Relaxed structures: P63/mmc Zr(0001) on Fm-3m BaF2(111)

7 cells of Zr(0001) on 4 of BaF2(111), with [1-540] along [10-1]; the film is strained by +1.7% and +1.7% in the plane and −1.0% along its normal. The learned potential PET-MAD placed the film on the substrate, for up to three pairs of terminations. DFT then relaxed up to 6 Å on each side of the interface, with the rest of the substrate held and the rest of the film rigid, and the same atoms of each slab alone.

The interface (Ba24F48Zr35), relaxed in r2SCAN+rVV10:
107
Lattice="8.7048 0 0 -4.3524 7.5386 0 0 0 46.08" pbc="T T F"
F -2.176 3.768 7.001
F 2.177 3.768 7.001
F -4.352 7.537 7.001
F 0.001 7.537 7.001
Ba 2.173 1.251 7.826
Ba 6.526 1.251 7.826
Ba -0.003 5.02 7.826
Ba 4.349 5.02 7.826
F -0.001 2.509 8.734
F 4.352 2.509 8.734
F -2.177 6.278 8.734
F 2.175 6.278 8.734
F 2.177 1.258 10.47
F 6.529 1.258 10.47
F 0.001 5.028 10.47
F 4.353 5.028 10.47
Ba -0.005 2.512 11.38
Ba 4.348 2.512 11.38
Ba -2.181 6.282 11.38
Ba 2.172 6.282 11.38
F 0 0 12.281
F 4.352 0 12.281
F -2.176 3.769 12.281
F 2.176 3.769 12.281
F 0 2.513 14.058
F 4.352 2.513 14.058
F -2.176 6.282 14.058
F 2.176 6.282 14.058
Ba 0 0 14.947
Ba 4.352 0 14.947
Ba -2.176 3.769 14.947
Ba 2.176 3.769 14.947
F 2.176 1.256 15.835
F 6.529 1.256 15.835
F 0 5.026 15.835
F 4.352 5.026 15.835
F 0 0 17.612
F 4.352 0 17.612
F -2.176 3.769 17.612
F 2.176 3.769 17.612
Ba 2.176 1.256 18.5
Ba 6.529 1.256 18.5
Ba 0 5.026 18.5
Ba 4.352 5.026 18.5
F 0 2.513 19.389
F 4.352 2.513 19.389
F -2.176 6.282 19.389
F 2.176 6.282 19.389
F 2.176 1.256 21.165
F 6.529 1.256 21.165
F 0 5.026 21.165
F 4.352 5.026 21.165
Ba 2.174 6.281 22.038
Ba -0.008 2.534 22.069
Ba 4.374 2.51 22.07
Ba -2.192 6.266 22.069
F -0.009 0.023 22.927
F 2.199 3.76 22.937
F -0.02 7.522 22.933
F -2.177 3.77 23.03
F 2.165 6.28 24.673
F 4.357 2.447 24.76
F 0.049 2.552 24.756
F -2.245 6.316 24.756
Ba 8.636 0.082 25.582
Ba 2.268 3.765 25.595
Ba -0.053 7.456 25.586
Ba 6.524 3.771 25.861
F 6.38 1.043 26.528
F 0.245 5.02 26.525
F 4.229 5.24 26.506
F 2.264 1.338 27.525
Zr 6.208 0.626 28.738
Zr 0.7 5.072 28.717
Zr 4.016 5.638 28.71
Zr 0.295 1.627 29.116
Zr 3.413 2.718 29.1
Zr -1.597 6.965 29.089
Zr 6.53 3.742 29.356
Zr 4.116 0.896 31.349
Zr 1.513 3.101 31.387
Zr 2.208 6.276 31.375
Zr -3.42 7.297 31.389
Zr -0.844 5.234 31.541
Zr 7.15 1.888 31.56
Zr 4.621 4.177 31.552
Zr 5.927 0.549 34.017
Zr 0.331 1.626 34.017
Zr 3.44 2.703 34.017
Zr -2.156 3.78 34.017
Zr 0.953 4.857 34.017
Zr 4.062 5.934 34.017
Zr -1.534 7.01 34.017
Zr 4.062 0.909 36.608
Zr 7.17 1.986 36.608
Zr 1.575 3.063 36.608
Zr 4.683 4.14 36.608
Zr -0.913 5.217 36.608
Zr 2.196 6.294 36.608
Zr -3.4 7.371 36.608
Zr 5.921 0.547 39.013
Zr 0.325 1.624 39.013
Zr 3.434 2.701 39.013
Zr -2.162 3.778 39.013
Zr 0.947 4.855 39.013
Zr 4.056 5.932 39.013
Zr -1.54 7.009 39.013

The strained slab of P63/mmc Zr(0001) alone (Zr35), relaxed in r2SCAN+rVV10:
35
Lattice="8.7048 0 0 -4.3524 7.5386 0 0 0 23.04" pbc="T T F"
Zr 5.864 0.539 6.534
Zr 0.269 1.616 6.536
Zr 3.376 2.692 6.535
Zr 6.485 3.771 6.534
Zr 0.89 4.847 6.536
Zr 3.998 5.924 6.535
Zr -1.598 7 6.534
Zr 4.044 0.914 8.922
Zr 7.153 1.992 8.922
Zr 1.558 3.069 8.924
Zr 4.666 4.146 8.921
Zr -0.929 5.222 8.922
Zr 2.18 6.301 8.922
Zr -3.416 7.376 8.923
Zr 5.907 0.541 11.518
Zr 0.311 1.618 11.518
Zr 3.42 2.695 11.518
Zr -2.176 3.772 11.518
Zr 0.933 4.849 11.518
Zr 4.042 5.926 11.518
Zr -1.554 7.003 11.518
Zr 4.042 0.901 14.109
Zr 7.151 1.978 14.109
Zr 1.555 3.055 14.109
Zr 4.664 4.132 14.109
Zr -0.932 5.209 14.109
Zr 2.177 6.286 14.109
Zr -3.419 7.363 14.109
Zr 5.902 0.539 16.515
Zr 0.306 1.616 16.515
Zr 3.414 2.693 16.515
Zr 6.523 3.77 16.515
Zr 0.927 4.847 16.515
Zr 4.036 5.924 16.515
Zr -1.56 7.001 16.515
